Relaxed surfaces of Ti8GaC4 (I4/m)

Miller indices refer to the conventional cell with roughly a = 10.6 Å, c = 3.1 Å. A slab's termination, or an adsorbate's site, needn't be the most stable one. Unless it was free, the lattice is the bulk crystal's, which may come from another functional.

A (310) slab (12 C, 3 Ga and 24 Ti atoms), relaxed in r2SCAN:
39
Lattice="3.1108 0 0 1.5554 16.6848 0 0 0 24.9161" pbc="T T F"
Ti 1.555 13.116 7.432
Ti 3.111 10.863 8.241
Ti 1.555 5.464 8.534
C 3.111 6.812 8.529
C 3.111 12.85 8.774
Ti 1.555 8.248 8.961
Ti 3.111 14.938 9.047
C 1.555 16.251 9.438
Ga 3.111 3.262 9.479
C 1.555 10.342 9.549
Ti 1.555 0.935 9.889
Ti 1.555 12.414 10.156
Ti 3.111 6.654 10.699
Ti 3.111 9.925 10.909
Ti 1.555 4.247 11.523
Ti 1.555 15.707 11.557
C 1.555 0.4 11.907
C 1.555 6.228 12.076
Ti 3.111 1.802 12.221
Ga 3.111 13.348 12.458
Ti 1.555 8.209 12.695
C 3.111 3.782 12.84
C 3.111 9.611 13.009
Ti 3.111 5.764 13.393
Ti 1.555 10.989 13.359
Ti 1.555 0.086 14.007
Ti 1.555 3.356 14.217
Ti 1.555 14.281 14.761
Ti 3.111 9.075 15.027
Ga 1.555 6.749 15.437
C 1.555 16.353 15.367
C 1.555 10.445 15.478
Ti 3.111 11.757 15.869
Ti 3.111 1.763 15.956
C 3.111 13.846 16.142
C 1.555 3.199 16.387
Ti 3.111 4.547 16.382
Ti 3.111 15.832 16.675
Ti 1.555 13.579 17.484

A (310) slab with H added as an adsorbate (24 C, 6 Ga, 1 H and 48 Ti atoms), relaxed in r2SCAN with the first 42 atoms held:
79
Lattice="6.2216 0 0 1.5554 16.6848 0 0 0 24.9161" pbc="T T F"
Ti 1.555 13.116 6.182
Ti 4.666 13.116 6.182
Ti 3.111 10.863 6.991
Ti 6.222 10.863 6.991
Ti 1.555 5.464 7.284
Ti 4.666 5.464 7.284
C 3.111 6.812 7.279
C 6.222 6.812 7.279
C 3.111 12.85 7.524
C 6.222 12.85 7.524
Ti 1.555 8.248 7.711
Ti 4.666 8.248 7.711
Ti 3.111 14.938 7.797
Ti 6.222 14.938 7.797
Ga 3.111 3.262 8.229
Ga 6.222 3.262 8.229
C 1.555 16.251 8.188
C 4.666 16.251 8.188
C 1.555 10.342 8.299
C 4.666 10.342 8.299
Ti 1.555 0.935 8.639
Ti 4.666 0.935 8.639
Ti 1.555 12.414 8.906
Ti 4.666 12.414 8.906
Ti 3.111 6.654 9.449
Ti 6.222 6.654 9.449
Ti 3.111 9.925 9.659
Ti 6.222 9.925 9.659
Ti 1.555 4.247 10.273
Ti 4.666 4.247 10.273
Ti 1.555 15.707 10.307
Ti 4.666 15.707 10.307
C 1.555 0.4 10.657
C 4.666 0.4 10.657
C 1.555 6.228 10.826
C 4.666 6.228 10.826
Ti 3.111 1.802 10.971
Ti 6.222 1.802 10.971
Ga 3.111 13.348 11.208
Ga 6.222 13.348 11.208
Ti 1.555 8.209 11.445
Ti 4.666 8.209 11.445
C 3.111 3.782 11.59
C 6.222 3.782 11.588
C 3.111 9.61 11.758
C 6.221 9.61 11.758
Ti 3.111 5.765 12.142
Ti 6.221 5.765 12.142
Ti 1.555 10.991 12.097
Ti 4.666 10.989 12.11
Ti 1.563 0.089 12.76
Ti 4.659 0.089 12.76
Ti 1.555 3.362 12.967
Ti 4.667 3.361 12.967
Ti 1.556 14.273 13.517
Ti 4.666 14.288 13.513
Ti 3.112 9.075 13.779
Ti 6.221 9.075 13.779
C 1.555 16.356 14.098
C 4.666 16.363 14.128
Ga 1.556 6.747 14.186
Ga 4.666 6.747 14.188
C 1.556 10.446 14.225
C 4.666 10.429 14.231
Ti 3.113 11.764 14.592
Ti 6.22 11.764 14.592
Ti 3.11 1.764 14.71
Ti 6.222 1.77 14.69
C 3.107 13.849 14.9
C 6.225 13.849 14.9
C 1.555 3.203 15.137
C 4.667 3.203 15.138
Ti 3.112 4.547 15.137
Ti 6.221 4.548 15.135
Ti 3.096 15.834 15.419
Ti 6.236 15.834 15.419
Ti 4.666 13.526 16.223
Ti 1.556 13.531 16.254
H 1.556 15.387 16.654

A (310) slab with H added as an adsorbate (24 C, 6 Ga, 1 H and 48 Ti atoms), relaxed in r2SCAN with the first 42 atoms held:
79
Lattice="6.2216 0 0 1.5554 16.6848 0 0 0 24.9161" pbc="T T F"
Ti 1.555 13.116 6.182
Ti 4.666 13.116 6.182
Ti 3.111 10.863 6.991
Ti 6.222 10.863 6.991
Ti 1.555 5.464 7.284
Ti 4.666 5.464 7.284
C 3.111 6.812 7.279
C 6.222 6.812 7.279
C 3.111 12.85 7.524
C 6.222 12.85 7.524
Ti 1.555 8.248 7.711
Ti 4.666 8.248 7.711
Ti 3.111 14.938 7.797
Ti 6.222 14.938 7.797
Ga 3.111 3.262 8.229
Ga 6.222 3.262 8.229
C 1.555 16.251 8.188
C 4.666 16.251 8.188
C 1.555 10.342 8.299
C 4.666 10.342 8.299
Ti 1.555 0.935 8.639
Ti 4.666 0.935 8.639
Ti 1.555 12.414 8.906
Ti 4.666 12.414 8.906
Ti 3.111 6.654 9.449
Ti 6.222 6.654 9.449
Ti 3.111 9.925 9.659
Ti 6.222 9.925 9.659
Ti 1.555 4.247 10.273
Ti 4.666 4.247 10.273
Ti 1.555 15.707 10.307
Ti 4.666 15.707 10.307
C 1.555 0.4 10.657
C 4.666 0.4 10.657
C 1.555 6.228 10.826
C 4.666 6.228 10.826
Ti 3.111 1.802 10.971
Ti 6.222 1.802 10.971
Ga 3.111 13.348 11.208
Ga 6.222 13.348 11.208
Ti 1.555 8.209 11.445
Ti 4.666 8.209 11.445
C 3.111 3.782 11.589
C 6.222 3.781 11.588
C 3.111 9.616 11.762
C 6.222 9.613 11.76
Ti 3.111 5.765 12.142
Ti 6.222 5.764 12.142
Ti 1.551 10.988 12.113
Ti 4.67 10.987 12.112
Ti 1.556 0.068 12.752
Ti 4.666 0.064 12.751
Ti 1.555 3.356 12.965
Ti 4.667 3.358 12.966
Ti 1.548 14.26 13.515
Ti 4.674 14.26 13.515
Ti 3.111 9.07 13.768
Ti 6.222 9.071 13.78
C 1.555 16.336 14.119
C 4.667 16.336 14.12
Ga 1.558 6.738 14.194
Ga 4.664 6.739 14.193
C 1.562 10.442 14.234
C 4.659 10.442 14.233
Ti 6.221 11.748 14.608
Ti 3.108 1.751 14.693
Ti 6.225 1.751 14.694
Ti 3.111 11.704 14.798
C 3.111 13.839 14.868
C 6.222 13.835 14.931
C 1.556 3.19 15.133
C 4.666 3.185 15.132
Ti 3.112 4.535 15.134
Ti 6.22 4.534 15.137
Ti 3.11 15.817 15.418
Ti 6.222 15.838 15.43
Ti 1.576 13.508 16.226
Ti 4.646 13.51 16.227
H 3.116 12.203 16.704

A (310) slab with N added as an adsorbate (24 C, 6 Ga, 1 N and 48 Ti atoms), relaxed in r2SCAN with the first 42 atoms held:
79
Lattice="6.2216 0 0 1.5554 16.6848 0 0 0 24.9161" pbc="T T F"
Ti 1.555 13.116 6.182
Ti 4.666 13.116 6.182
Ti 3.111 10.863 6.991
Ti 6.222 10.863 6.991
Ti 1.555 5.464 7.284
Ti 4.666 5.464 7.284
C 3.111 6.812 7.279
C 6.222 6.812 7.279
C 3.111 12.85 7.524
C 6.222 12.85 7.524
Ti 1.555 8.248 7.711
Ti 4.666 8.248 7.711
Ti 3.111 14.938 7.797
Ti 6.222 14.938 7.797
Ga 3.111 3.262 8.229
Ga 6.222 3.262 8.229
C 1.555 16.251 8.188
C 4.666 16.251 8.188
C 1.555 10.342 8.299
C 4.666 10.342 8.299
Ti 1.555 0.935 8.639
Ti 4.666 0.935 8.639
Ti 1.555 12.414 8.906
Ti 4.666 12.414 8.906
Ti 3.111 6.654 9.449
Ti 6.222 6.654 9.449
Ti 3.111 9.925 9.659
Ti 6.222 9.925 9.659
Ti 1.555 4.247 10.273
Ti 4.666 4.247 10.273
Ti 1.555 15.707 10.307
Ti 4.666 15.707 10.307
C 1.555 0.4 10.657
C 4.666 0.4 10.657
C 1.555 6.228 10.826
C 4.666 6.228 10.826
Ti 3.111 1.802 10.971
Ti 6.222 1.802 10.971
Ga 3.111 13.348 11.208
Ga 6.222 13.348 11.208
Ti 1.555 8.209 11.445
Ti 4.666 8.209 11.445
C 3.111 3.784 11.589
C 6.222 3.785 11.586
C 3.111 9.608 11.756
C 6.222 9.608 11.756
Ti 3.111 5.767 12.141
Ti 6.222 5.768 12.141
Ti 1.555 10.991 12.108
Ti 4.666 10.991 12.109
Ti 1.57 0.082 12.762
Ti 4.651 0.082 12.762
Ti 1.552 3.366 12.967
Ti 4.669 3.365 12.967
Ti 1.555 14.229 13.48
Ti 4.666 14.301 13.528
Ti 3.109 9.069 13.779
Ti 6.223 9.069 13.779
C 1.555 16.331 14.057
Ga 1.557 6.732 14.19
Ga 4.665 6.737 14.189
C 1.555 10.438 14.242
C 4.666 10.418 14.229
C 4.666 16.374 14.154
Ti 3.126 11.755 14.586
Ti 6.207 11.755 14.586
Ti 3.111 1.752 14.691
Ti 6.222 1.764 14.654
C 3.098 13.853 14.907
C 6.234 13.853 14.907
C 1.553 3.187 15.138
C 4.669 3.187 15.138
Ti 3.111 4.527 15.144
Ti 6.222 4.531 15.144
Ti 3.011 15.848 15.49
Ti 6.322 15.848 15.49
Ti 4.666 13.519 16.201
Ti 1.556 13.61 16.293
N 1.555 15.391 16.769

A (100) slab (16 C, 4 Ga and 32 Ti atoms), relaxed in r2SCAN:
52
Lattice="3.1108 0 0 0 21.1047 0 0 0 25.2524" pbc="T T F"
Ti 0 14.151 7.735
Ga 0 0.199 7.926
Ti 0 3.467 7.861
Ti 1.555 16.342 8.624
Ti 1.555 5.839 8.726
C 0 17.734 8.706
C 0 7.244 8.81
Ti 1.555 19.184 8.789
Ti 1.555 8.647 8.992
C 1.555 14.232 9.07
C 1.555 3.784 9.184
Ti 1.555 12.123 9.357
Ti 1.555 1.732 9.501
Ti 0 14.343 10.53
Ti 0 3.877 10.667
C 0 12.23 10.745
C 0 1.768 10.925
Ti 0 17.81 10.86
C 1.555 19.241 10.865
Ti 0 20.716 10.918
Ti 0 7.187 11.012
C 1.555 8.627 11.021
Ti 0 10.101 11.006
Ti 1.555 12.379 12.161
Ti 1.555 1.761 12.297
Ga 1.555 15.819 12.518
Ga 1.555 5.286 12.735
Ti 1.555 19.343 12.956
Ti 1.555 8.726 13.091
Ti 0 11.004 14.247
C 1.555 12.477 14.231
Ti 0 13.918 14.24
Ti 0 0.389 14.334
C 0 19.337 14.328
C 1.555 1.864 14.388
Ti 0 3.295 14.393
C 0 8.874 14.507
Ti 0 17.227 14.585
Ti 0 6.761 14.722
Ti 1.555 19.373 15.751
Ti 1.555 8.982 15.895
C 1.555 17.32 16.068
C 1.555 6.872 16.183
Ti 1.555 12.458 16.26
C 0 13.861 16.442
Ti 1.555 1.921 16.463
C 0 3.371 16.547
Ti 1.555 15.265 16.527
Ti 1.555 4.762 16.628
Ga 0 20.905 17.327
Ti 0 17.637 17.392
Ti 0 6.954 17.517

A (100) slab with H added as an adsorbate (32 C, 8 Ga, 1 H and 64 Ti atoms), relaxed in r2SCAN with the first 54 atoms held:
105
Lattice="6.2216 0 0 0 21.1047 0 0 0 25.2524" pbc="T T F"
Ti 0 14.151 6.485
Ti 3.111 14.151 6.485
Ti 0 3.467 6.611
Ti 3.111 3.467 6.611
Ga 0 0.199 6.676
Ga 3.111 0.199 6.676
Ti 1.555 16.342 7.374
Ti 4.666 16.342 7.374
Ti 1.555 5.839 7.476
Ti 4.666 5.839 7.476
C 0 17.734 7.456
C 3.111 17.734 7.456
Ti 1.555 19.184 7.539
Ti 4.666 19.184 7.539
C 0 7.244 7.56
C 3.111 7.244 7.56
Ti 1.555 8.647 7.742
Ti 4.666 8.647 7.742
C 1.555 14.232 7.82
C 4.666 14.232 7.82
C 1.555 3.784 7.934
C 4.666 3.784 7.934
Ti 1.555 12.123 8.107
Ti 4.666 12.123 8.107
Ti 1.555 1.732 8.251
Ti 4.666 1.732 8.251
Ti 0 14.343 9.28
Ti 3.111 14.343 9.28
Ti 0 3.877 9.417
Ti 3.111 3.877 9.417
C 0 12.23 9.495
C 3.111 12.23 9.495
Ti 0 17.81 9.61
Ti 3.111 17.81 9.61
C 1.555 19.241 9.615
C 4.666 19.241 9.615
C 0 1.768 9.675
C 3.111 1.768 9.675
Ti 0 20.716 9.668
Ti 3.111 20.716 9.668
Ti 0 7.187 9.762
Ti 3.111 7.187 9.762
C 1.555 8.627 9.771
C 4.666 8.627 9.771
Ti 0 10.101 9.756
Ti 3.111 10.101 9.756
Ti 1.555 12.379 10.911
Ti 4.666 12.379 10.911
Ti 1.555 1.761 11.047
Ti 4.666 1.761 11.047
Ga 1.555 15.819 11.268
Ga 4.666 15.819 11.268
Ga 1.555 5.286 11.485
Ga 4.666 5.286 11.485
Ti 1.556 19.338 11.704
Ti 4.666 19.338 11.704
Ti 1.56 8.73 11.845
Ti 4.661 8.73 11.845
Ti 0 11.005 12.99
Ti 3.111 11 13.008
C 1.555 12.479 12.98
C 4.666 12.479 12.98
Ti 0 13.921 12.988
Ti 3.111 13.919 12.985
Ti 0 0.386 13.08
Ti 3.111 0.385 13.079
C 1.556 1.86 13.135
C 4.665 1.86 13.135
Ti 0 3.292 13.134
Ti 3.111 3.291 13.144
C 0 19.338 13.076
C 3.111 19.338 13.076
C 0 8.867 13.24
C 3.111 8.885 13.269
Ti 0 17.23 13.334
Ti 3.111 17.229 13.334
Ti 0 6.746 13.47
Ti 3.111 6.776 13.471
Ti 1.555 19.377 14.499
Ti 4.666 19.377 14.499
Ti 1.523 8.969 14.661
Ti 4.698 8.969 14.661
C 1.555 17.324 14.817
C 4.666 17.324 14.817
C 1.556 6.861 14.93
C 4.666 6.861 14.93
Ti 1.556 12.471 15.006
Ti 4.666 12.471 15.006
Ti 1.553 1.911 15.212
Ti 4.668 1.911 15.212
C 0 13.866 15.192
C 3.111 13.87 15.19
C 3.111 3.346 15.3
C 0 3.365 15.294
Ti 1.555 15.272 15.274
Ti 4.667 15.272 15.274
Ti 1.56 4.75 15.353
Ti 4.662 4.75 15.353
H 0 8.854 16.007
Ti 0 17.645 16.141
Ti 3.111 17.644 16.141
Ga 0 20.897 16.089
Ga 3.111 20.897 16.084
Ti 3.111 6.915 16.272
Ti 0 6.969 16.276

A (100) slab with H added as an adsorbate (32 C, 8 Ga, 1 H and 64 Ti atoms), relaxed in r2SCAN with the first 54 atoms held:
105
Lattice="6.2216 0 0 0 21.1047 0 0 0 25.2524" pbc="T T F"
Ti 0 14.151 6.485
Ti 3.111 14.151 6.485
Ti 0 3.467 6.611
Ti 3.111 3.467 6.611
Ga 0 0.199 6.676
Ga 3.111 0.199 6.676
Ti 1.555 16.342 7.374
Ti 4.666 16.342 7.374
Ti 1.555 5.839 7.476
Ti 4.666 5.839 7.476
C 0 17.734 7.456
C 3.111 17.734 7.456
Ti 1.555 19.184 7.539
Ti 4.666 19.184 7.539
C 0 7.244 7.56
C 3.111 7.244 7.56
Ti 1.555 8.647 7.742
Ti 4.666 8.647 7.742
C 1.555 14.232 7.82
C 4.666 14.232 7.82
C 1.555 3.784 7.934
C 4.666 3.784 7.934
Ti 1.555 12.123 8.107
Ti 4.666 12.123 8.107
Ti 1.555 1.732 8.251
Ti 4.666 1.732 8.251
Ti 0 14.343 9.28
Ti 3.111 14.343 9.28
Ti 0 3.877 9.417
Ti 3.111 3.877 9.417
C 0 12.23 9.495
C 3.111 12.23 9.495
Ti 0 17.81 9.61
Ti 3.111 17.81 9.61
C 1.555 19.241 9.615
C 4.666 19.241 9.615
C 0 1.768 9.675
C 3.111 1.768 9.675
Ti 0 20.716 9.668
Ti 3.111 20.716 9.668
Ti 0 7.187 9.762
Ti 3.111 7.187 9.762
C 1.555 8.627 9.771
C 4.666 8.627 9.771
Ti 0 10.101 9.756
Ti 3.111 10.101 9.756
Ti 1.555 12.379 10.911
Ti 4.666 12.379 10.911
Ti 1.555 1.761 11.047
Ti 4.666 1.761 11.047
Ga 1.555 15.819 11.268
Ga 4.666 15.819 11.268
Ga 1.555 5.286 11.485
Ga 4.666 5.286 11.485
Ti 1.555 19.325 11.707
Ti 4.666 19.326 11.708
Ti 1.555 8.73 11.841
Ti 4.666 8.73 11.841
Ti 0.001 11.007 12.999
Ti 3.11 11.007 12.999
C 1.555 12.492 12.982
C 4.666 12.482 12.981
Ti 3.119 13.917 12.986
Ti 6.214 13.917 12.986
Ti 3.112 0.379 13.083
Ti 6.22 0.379 13.084
C 1.555 1.857 13.136
C 4.666 1.859 13.135
Ti 0.001 3.289 13.14
Ti 3.11 3.289 13.14
C 0 19.329 13.084
C 3.11 19.329 13.084
C 0 8.878 13.257
C 3.111 8.878 13.257
Ti 3.118 17.214 13.333
Ti 6.214 17.214 13.333
Ti 0 6.765 13.47
Ti 3.111 6.765 13.47
Ti 1.555 19.363 14.509
Ti 4.666 19.373 14.503
Ti 1.555 8.985 14.646
Ti 4.666 8.985 14.646
C 1.555 17.303 14.757
C 1.555 6.873 14.931
C 4.666 6.873 14.931
C 4.666 17.329 14.856
Ti 1.555 12.46 15.006
Ti 4.667 12.459 15.01
Ti 1.555 1.916 15.211
Ti 4.666 1.917 15.212
C 0.006 13.871 15.191
C 3.106 13.871 15.191
C 3.111 3.369 15.294
C 6.221 3.369 15.294
Ti 4.666 15.264 15.283
Ti 1.555 4.76 15.372
Ti 4.666 4.762 15.371
Ti 1.556 15.282 15.416
Ga 3.119 20.908 16.061
Ga 6.213 20.908 16.061
Ti 0.048 17.555 16.15
Ti 3.063 17.555 16.15
Ti 0 6.952 16.265
Ti 3.11 6.952 16.265
H 1.556 16.45 17.035

A (100) slab with H added as an adsorbate (32 C, 8 Ga, 1 H and 64 Ti atoms), relaxed in r2SCAN with the first 54 atoms held:
105
Lattice="6.2216 0 0 0 21.1047 0 0 0 25.2524" pbc="T T F"
Ti 0 14.151 6.485
Ti 3.111 14.151 6.485
Ti 0 3.467 6.611
Ti 3.111 3.467 6.611
Ga 0 0.199 6.676
Ga 3.111 0.199 6.676
Ti 1.555 16.342 7.374
Ti 4.666 16.342 7.374
Ti 1.555 5.839 7.476
Ti 4.666 5.839 7.476
C 0 17.734 7.456
C 3.111 17.734 7.456
Ti 1.555 19.184 7.539
Ti 4.666 19.184 7.539
C 0 7.244 7.56
C 3.111 7.244 7.56
Ti 1.555 8.647 7.742
Ti 4.666 8.647 7.742
C 1.555 14.232 7.82
C 4.666 14.232 7.82
C 1.555 3.784 7.934
C 4.666 3.784 7.934
Ti 1.555 12.123 8.107
Ti 4.666 12.123 8.107
Ti 1.555 1.732 8.251
Ti 4.666 1.732 8.251
Ti 0 14.343 9.28
Ti 3.111 14.343 9.28
Ti 0 3.877 9.417
Ti 3.111 3.877 9.417
C 0 12.23 9.495
C 3.111 12.23 9.495
Ti 0 17.81 9.61
Ti 3.111 17.81 9.61
C 1.555 19.241 9.615
C 4.666 19.241 9.615
C 0 1.768 9.675
C 3.111 1.768 9.675
Ti 0 20.716 9.668
Ti 3.111 20.716 9.668
Ti 0 7.187 9.762
Ti 3.111 7.187 9.762
C 1.555 8.627 9.771
C 4.666 8.627 9.771
Ti 0 10.101 9.756
Ti 3.111 10.101 9.756
Ti 1.555 12.379 10.911
Ti 4.666 12.379 10.911
Ti 1.555 1.761 11.047
Ti 4.666 1.761 11.047
Ga 1.555 15.819 11.268
Ga 4.666 15.819 11.268
Ga 1.555 5.286 11.485
Ga 4.666 5.286 11.485
Ti 1.555 19.336 11.705
Ti 4.666 19.336 11.705
Ti 1.555 8.732 11.841
Ti 4.666 8.726 11.838
Ti 0.001 11.006 12.993
Ti 3.11 11.006 12.993
C 1.555 12.479 12.982
C 4.666 12.48 12.981
Ti 0.001 13.918 12.991
Ti 3.11 13.918 12.991
Ti 0 0.387 13.082
Ti 3.111 0.387 13.082
C 1.555 1.856 13.133
C 4.666 1.854 13.133
Ti 3.112 3.294 13.133
Ti 6.221 3.294 13.133
C 0 19.337 13.078
C 3.111 19.337 13.078
C 0.003 8.879 13.249
C 3.108 8.879 13.249
Ti 0 17.228 13.336
Ti 3.111 17.228 13.336
Ti 0.015 6.773 13.478
Ti 3.095 6.773 13.478
Ti 1.555 19.375 14.502
Ti 4.666 19.374 14.502
Ti 4.666 8.987 14.646
Ti 1.555 8.972 14.663
C 1.555 17.321 14.818
C 4.666 17.32 14.818
C 4.666 6.868 14.889
C 1.555 6.877 14.971
Ti 1.555 12.462 15.013
Ti 4.666 12.462 15.011
Ti 1.555 1.929 15.209
Ti 4.666 1.93 15.213
Ti 4.666 4.76 15.249
C 0 13.862 15.193
C 3.111 13.862 15.193
C 0.003 3.369 15.29
C 3.107 3.369 15.29
Ti 1.555 4.77 15.329
Ti 1.555 15.267 15.276
Ti 4.666 15.267 15.276
Ti 0 17.639 16.142
Ti 3.111 17.639 16.142
Ga 3.112 20.909 16.078
Ga 6.221 20.909 16.078
Ti 3.193 7.035 16.294
Ti 6.139 7.035 16.294
H 4.666 7.251 17.513

A (100) slab with N added as an adsorbate (32 C, 8 Ga, 1 N and 64 Ti atoms), relaxed in r2SCAN with the first 54 atoms held:
105
Lattice="6.2216 0 0 0 21.1047 0 0 0 25.2524" pbc="T T F"
Ti 0 14.151 6.485
Ti 3.111 14.151 6.485
Ti 0 3.467 6.611
Ti 3.111 3.467 6.611
Ga 0 0.199 6.676
Ga 3.111 0.199 6.676
Ti 1.555 16.342 7.374
Ti 4.666 16.342 7.374
Ti 1.555 5.839 7.476
Ti 4.666 5.839 7.476
C 0 17.734 7.456
C 3.111 17.734 7.456
Ti 1.555 19.184 7.539
Ti 4.666 19.184 7.539
C 0 7.244 7.56
C 3.111 7.244 7.56
Ti 1.555 8.647 7.742
Ti 4.666 8.647 7.742
C 1.555 14.232 7.82
C 4.666 14.232 7.82
C 1.555 3.784 7.934
C 4.666 3.784 7.934
Ti 1.555 12.123 8.107
Ti 4.666 12.123 8.107
Ti 1.555 1.732 8.251
Ti 4.666 1.732 8.251
Ti 0 14.343 9.28
Ti 3.111 14.343 9.28
Ti 0 3.877 9.417
Ti 3.111 3.877 9.417
C 0 12.23 9.495
C 3.111 12.23 9.495
Ti 0 17.81 9.61
Ti 3.111 17.81 9.61
C 1.555 19.241 9.615
C 4.666 19.241 9.615
C 0 1.768 9.675
C 3.111 1.768 9.675
Ti 0 20.716 9.668
Ti 3.111 20.716 9.668
Ti 0 7.187 9.762
Ti 3.111 7.187 9.762
C 1.555 8.627 9.771
C 4.666 8.627 9.771
Ti 0 10.101 9.756
Ti 3.111 10.101 9.756
Ti 1.555 12.379 10.911
Ti 4.666 12.379 10.911
Ti 1.555 1.761 11.047
Ti 4.666 1.761 11.047
Ga 1.555 15.819 11.268
Ga 4.666 15.819 11.268
Ga 1.555 5.286 11.485
Ga 4.666 5.286 11.485
Ti 1.554 19.323 11.712
Ti 4.668 19.323 11.712
Ti 1.586 8.747 11.84
Ti 4.635 8.747 11.84
Ti 3.111 11.017 12.942
Ti 0 10.998 12.967
C 1.551 12.457 12.982
C 4.67 12.457 12.982
Ti 0 13.912 12.983
Ti 3.111 13.886 13.045
Ti 0 0.38 13.094
Ti 3.111 0.379 13.092
C 1.556 1.859 13.138
C 4.666 1.859 13.138
Ti 0 3.296 13.144
Ti 3.111 3.297 13.141
C 0 19.32 13.089
C 3.111 19.316 13.085
C 0 8.833 13.157
C 3.111 8.937 13.306
Ti 0 17.203 13.347
Ti 3.111 17.196 13.35
Ti 0 6.775 13.491
Ti 3.111 6.852 13.499
Ti 1.557 19.345 14.511
Ti 4.665 19.345 14.511
Ti 1.444 9.13 14.67
Ti 4.777 9.13 14.67
C 1.554 17.279 14.838
C 4.667 17.279 14.838
C 1.557 6.932 14.953
C 4.665 6.932 14.953
Ti 1.455 12.345 15.012
Ti 4.767 12.345 15.012
N 0 10.786 15.052
Ti 1.556 1.934 15.214
Ti 4.666 1.934 15.214
C 0 13.831 15.189
C 0 3.382 15.299
C 3.111 3.395 15.291
C 3.111 13.801 15.251
Ti 1.573 15.194 15.305
Ti 4.649 15.194 15.305
Ti 1.55 4.785 15.359
Ti 4.672 4.785 15.359
Ti 0 17.595 16.149
Ga 0 20.909 16.066
Ga 3.111 20.91 16.067
Ti 3.111 17.603 16.15
Ti 0 6.988 16.265
Ti 3.111 7.03 16.26

A (310) slab with S added as an adsorbate (24 C, 6 Ga, 1 S and 48 Ti atoms), relaxed in r2SCAN with the first 42 atoms held:
79
Lattice="6.2216 0 0 1.5554 16.6848 0 0 0 24.9161" pbc="T T F"
Ti 1.555 13.116 6.182
Ti 4.666 13.116 6.182
Ti 3.111 10.863 6.991
Ti 6.222 10.863 6.991
Ti 1.555 5.464 7.284
Ti 4.666 5.464 7.284
C 3.111 6.812 7.279
C 6.222 6.812 7.279
C 3.111 12.85 7.524
C 6.222 12.85 7.524
Ti 1.555 8.248 7.711
Ti 4.666 8.248 7.711
Ti 3.111 14.938 7.797
Ti 6.222 14.938 7.797
Ga 3.111 3.262 8.229
Ga 6.222 3.262 8.229
C 1.555 16.251 8.188
C 4.666 16.251 8.188
C 1.555 10.342 8.299
C 4.666 10.342 8.299
Ti 1.555 0.935 8.639
Ti 4.666 0.935 8.639
Ti 1.555 12.414 8.906
Ti 4.666 12.414 8.906
Ti 3.111 6.654 9.449
Ti 6.222 6.654 9.449
Ti 3.111 9.925 9.659
Ti 6.222 9.925 9.659
Ti 1.555 4.247 10.273
Ti 4.666 4.247 10.273
Ti 1.555 15.707 10.307
Ti 4.666 15.707 10.307
C 1.555 0.4 10.657
C 4.666 0.4 10.657
C 1.555 6.228 10.826
C 4.666 6.228 10.826
Ti 3.111 1.802 10.971
Ti 6.222 1.802 10.971
Ga 3.111 13.348 11.208
Ga 6.222 13.348 11.208
Ti 1.555 8.209 11.445
Ti 4.666 8.209 11.445
C 3.111 3.783 11.586
C 6.222 3.785 11.59
C 3.11 9.609 11.759
C 6.222 9.609 11.759
Ti 3.111 5.767 12.141
Ti 6.222 5.767 12.14
Ti 1.555 10.987 12.113
Ti 4.666 10.986 12.103
Ti 1.549 0.085 12.757
Ti 4.673 0.085 12.757
Ti 1.558 3.364 12.966
Ti 4.664 3.366 12.966
Ti 1.555 14.286 13.523
Ti 4.666 14.259 13.528
Ti 3.112 9.067 13.779
Ti 6.22 9.067 13.779
C 4.666 16.334 14.091
C 1.556 16.369 14.123
Ga 1.555 6.735 14.189
Ga 4.666 6.732 14.189
C 1.555 10.409 14.23
C 4.666 10.441 14.23
Ti 3.094 11.754 14.601
Ti 6.239 11.754 14.6
Ti 3.111 1.763 14.674
Ti 6.221 1.761 14.687
C 3.12 13.854 14.922
C 6.212 13.854 14.922
C 1.555 3.193 15.136
C 4.666 3.194 15.136
Ti 3.11 4.536 15.141
Ti 6.222 4.536 15.143
Ti 3.129 15.856 15.443
Ti 6.204 15.856 15.443
Ti 1.555 13.496 16.205
Ti 4.666 13.485 16.262
S 4.666 15.571 17.356

A (310) slab with S added as an adsorbate (24 C, 6 Ga, 1 S and 48 Ti atoms), relaxed in r2SCAN with the first 42 atoms held:
79
Lattice="6.2216 0 0 1.5554 16.6848 0 0 0 24.9161" pbc="T T F"
Ti 1.555 13.116 6.182
Ti 4.666 13.116 6.182
Ti 3.111 10.863 6.991
Ti 6.222 10.863 6.991
Ti 1.555 5.464 7.284
Ti 4.666 5.464 7.284
C 3.111 6.812 7.279
C 6.222 6.812 7.279
C 3.111 12.85 7.524
C 6.222 12.85 7.524
Ti 1.555 8.248 7.711
Ti 4.666 8.248 7.711
Ti 3.111 14.938 7.797
Ti 6.222 14.938 7.797
Ga 3.111 3.262 8.229
Ga 6.222 3.262 8.229
C 1.555 16.251 8.188
C 4.666 16.251 8.188
C 1.555 10.342 8.299
C 4.666 10.342 8.299
Ti 1.555 0.935 8.639
Ti 4.666 0.935 8.639
Ti 1.555 12.414 8.906
Ti 4.666 12.414 8.906
Ti 3.111 6.654 9.449
Ti 6.222 6.654 9.449
Ti 3.111 9.925 9.659
Ti 6.222 9.925 9.659
Ti 1.555 4.247 10.273
Ti 4.666 4.247 10.273
Ti 1.555 15.707 10.307
Ti 4.666 15.707 10.307
C 1.555 0.4 10.657
C 4.666 0.4 10.657
C 1.555 6.228 10.826
C 4.666 6.228 10.826
Ti 3.111 1.802 10.971
Ti 6.222 1.802 10.971
Ga 3.111 13.348 11.208
Ga 6.222 13.348 11.208
Ti 1.555 8.209 11.445
Ti 4.666 8.209 11.445
C 3.111 3.782 11.588
C 6.221 3.782 11.588
C 3.111 9.615 11.76
C 6.222 9.611 11.759
Ti 3.111 5.765 12.141
Ti 6.222 5.764 12.142
Ti 1.552 10.988 12.11
Ti 4.67 10.988 12.11
Ti 1.556 0.072 12.753
Ti 4.666 0.06 12.752
Ti 1.555 3.359 12.964
Ti 4.666 3.358 12.966
Ti 1.558 14.259 13.524
Ti 4.664 14.259 13.524
Ti 3.111 9.071 13.763
Ti 6.222 9.08 13.789
C 1.555 16.333 14.113
C 4.667 16.333 14.114
Ga 1.557 6.738 14.192
Ga 4.665 6.739 14.191
C 1.565 10.45 14.225
C 4.657 10.449 14.226
Ti 6.222 11.776 14.54
Ti 3.105 1.75 14.685
Ti 6.228 1.75 14.685
Ti 3.111 11.668 14.87
C 3.111 13.831 14.881
C 6.222 13.832 14.916
C 1.555 3.188 15.132
C 4.666 3.183 15.131
Ti 3.112 4.532 15.139
Ti 6.22 4.532 15.14
Ti 3.111 15.823 15.431
Ti 6.222 15.828 15.44
Ti 1.578 13.538 16.273
Ti 4.645 13.539 16.273
S 3.111 12.104 17.385
